Relaxed structures: KSePS

In KSePS, a fraction x of the S atoms was replaced by Te. Every composition used one cell of 8 atoms with 2 of these sites, and the atoms and the lattice relaxed.

KSePS (Cc), relaxed in vdW-DF3-opt2 (Quantum ESPRESSO):
{"group": "Cc", "cell": {"a": 12.467, "b": 6.068, "c": 5.922, "beta": 102.57}, "sites": [["K", "4a", 0.0268, 0.2388, 0.4365], ["P", "4a", 0.2891, 0.2045, 0.3046], ["S", "4a", 0.456, 0.2357, 0.4034], ["Se", "4a", 0.245, 0.164, 0.8935]]}

KSePS (Cc), relaxed in r2SCAN (our DFT code):
{"group": "Cc", "cell": {"a": 12.705, "b": 6.294, "c": 6.016, "beta": 104.11}, "sites": [["K", "4a", 0.4769, 0.2666, 0.0616], ["P", "4a", 0.2077, 0.3024, 0.2022], ["S", "4a", 0.044, 0.2723, 0.0969], ["Se", "4a", 0.2545, 0.353, 0.6013]]}

KSePTe (Cc), relaxed in r2SCAN (our DFT code):
{"group": "Cc", "cell": {"a": 12.614, "b": 7.163, "c": 6.647, "beta": 96.11}, "sites": [["K", "4a", 0.0067, 0.2098, 0.1564], ["P", "4a", 0.2892, 0.165, 0.1635], ["Se", "4a", 0.2414, 0.1172, 0.489], ["Te", "4a", 0.4795, 0.2063, 0.153]]}
